Relaxed structures: In0.1875Ga0.8125Sb/In0.0625Al0.5Ga0.4375As0.0625Sb0.9375 on GaSb(001)

Each layer is strained to the substrate's lattice, and an alloy is one quasirandom cell.

Bulk In0.0625Al0.5Ga0.4375As0.0625Sb0.9375, strained in its (001) plane (8 Al, 1 As, 7 Ga, 1 In and 15 Sb atoms), relaxed in r2SCAN+rVV10:
32
Lattice="8.6394 0 0 0 8.6394 0 0 0 12.3191" pbc="T T T"
In 0.002 0.001 0.77
Ga 4.312 0.022 0.81
Al 0.004 4.312 0.775
Ga 4.315 4.301 0.808
Sb 2.151 4.302 2.349
Sb 6.489 4.294 2.337
Sb 2.222 0.014 2.416
Sb 6.411 0.026 2.406
Ga 2.085 2.171 3.946
Ga 6.553 2.173 3.943
Ga 2.178 6.464 3.872
Al 6.471 6.467 3.871
As -0.001 2.162 5.374
Sb 4.319 2.163 5.405
Sb 0.015 6.481 5.39
Sb 4.313 6.476 5.416
Al 0.005 0.116 6.828
Al 0.005 4.207 6.829
Ga 4.313 0.008 6.928
Al 4.315 4.313 6.933
Sb 2.147 0.029 8.44
Sb 6.492 0.015 8.426
Sb 2.147 4.296 8.43
Sb 6.492 4.304 8.417
Ga 2.187 2.171 9.989
Al 6.456 2.167 9.984
Al 2.167 6.473 9.969
Al 6.47 6.47 9.966
Sb 0.01 2.237 11.464
Sb 8.637 6.395 11.474
Sb 4.311 2.16 11.565
Sb 4.319 6.482 11.577

A superlattice of the two layers (10 Al, 2 As, 32 Ga, 6 In and 46 Sb atoms), relaxed in r2SCAN:
96
Lattice="8.6394 0 0 0 8.6394 0 0 0 37.2675" pbc="T T T"
In 0.001 0.1 0.727
Ga 0.002 4.226 0.731
Ga 4.316 0.007 0.785
Ga 4.316 4.312 0.823
Sb 2.155 4.29 2.322
Sb 6.482 4.293 2.317
Sb 2.245 0.016 2.387
Sb 6.391 0.013 2.383
Ga 2.215 2.171 3.907
Ga 6.421 2.171 3.902
Ga 2.189 6.457 3.86
Ga 6.449 6.458 3.86
Sb 8.637 2.154 5.326
Sb 8.638 6.477 5.319
Sb 4.319 2.169 5.522
Sb 4.319 6.464 5.472
Ga 4.319 4.328 7.048
In 8.637 4.318 7.055
Ga 4.319 8.626 7.053
In 8.637 8.634 7.055
Sb 2.261 4.321 8.678
Sb 6.375 4.321 8.679
Sb 2.246 8.633 8.696
Sb 6.39 8.633 8.696
Ga 2.211 2.169 10.213
Ga 6.425 2.169 10.213
Ga 2.21 6.466 10.218
Ga 6.427 6.466 10.218
Sb 8.638 2.236 11.676
Sb 8.638 6.399 11.674
Sb 4.318 2.147 11.813
Sb 4.319 6.489 11.813
Ga 4.319 4.319 13.311
Ga 8.638 4.321 13.302
In 8.638 8.634 13.33
Ga 4.319 8.637 13.362
Sb 2.177 4.324 14.845
Sb 6.462 4.322 14.846
Sb 2.245 8.633 14.974
Sb 6.393 8.634 14.976
Ga 2.198 2.198 16.427
Ga 6.442 2.198 16.432
Ga 2.21 6.439 16.45
Ga 6.428 6.439 16.45
Sb 0.003 2.246 17.886
Sb -0.001 6.388 17.893
Sb 4.317 2.191 18.02
Sb 4.319 6.457 18.077
In 0.001 -0.001 19.507
Al 0.003 4.314 19.528
Ga 4.317 0.037 19.574
Ga 4.319 4.292 19.622
Sb 2.138 4.302 21.127
Sb 6.505 4.297 21.12
Sb 2.216 0.022 21.175
Sb 6.421 0.033 21.169
Ga 2.174 6.472 22.643
Al 6.478 6.476 22.644
Ga 2.079 2.171 22.723
Ga 6.563 2.175 22.721
As 0.001 2.163 24.161
Sb 4.321 2.164 24.177
Sb 0.016 6.485 24.169
Sb 4.316 6.478 24.184
Al 0.006 0.116 25.61
Al 0.006 4.212 25.613
Ga 4.316 0.009 25.703
Al 4.316 4.314 25.708
Sb 2.148 0.026 27.215
Sb 6.494 0.015 27.204
Sb 2.151 4.299 27.213
Sb 6.492 4.306 27.201
Al 6.472 6.476 28.749
Ga 2.186 2.166 28.768
Al 6.461 2.164 28.766
Al 2.168 6.478 28.753
Sb 4.313 2.148 30.342
Sb 0.011 2.232 30.254
Sb 0 6.403 30.262
Sb 4.32 6.494 30.356
In 0.002 0.001 31.898
Ga 4.313 0.024 31.934
Al 0.006 4.314 31.877
Ga 4.315 4.3 31.878
Sb 2.169 4.305 33.43
Sb 6.472 4.295 33.417
Sb 6.411 0.031 33.546
Sb 2.224 0.021 33.555
Ga 2.195 6.444 34.984
Al 6.45 6.443 34.979
Ga 2.092 2.204 35.065
Ga 6.546 2.206 35.062
Sb 4.32 2.183 36.549
As -0.001 2.261 36.453
Sb 0.009 6.388 36.46
Sb 4.315 6.457 36.559
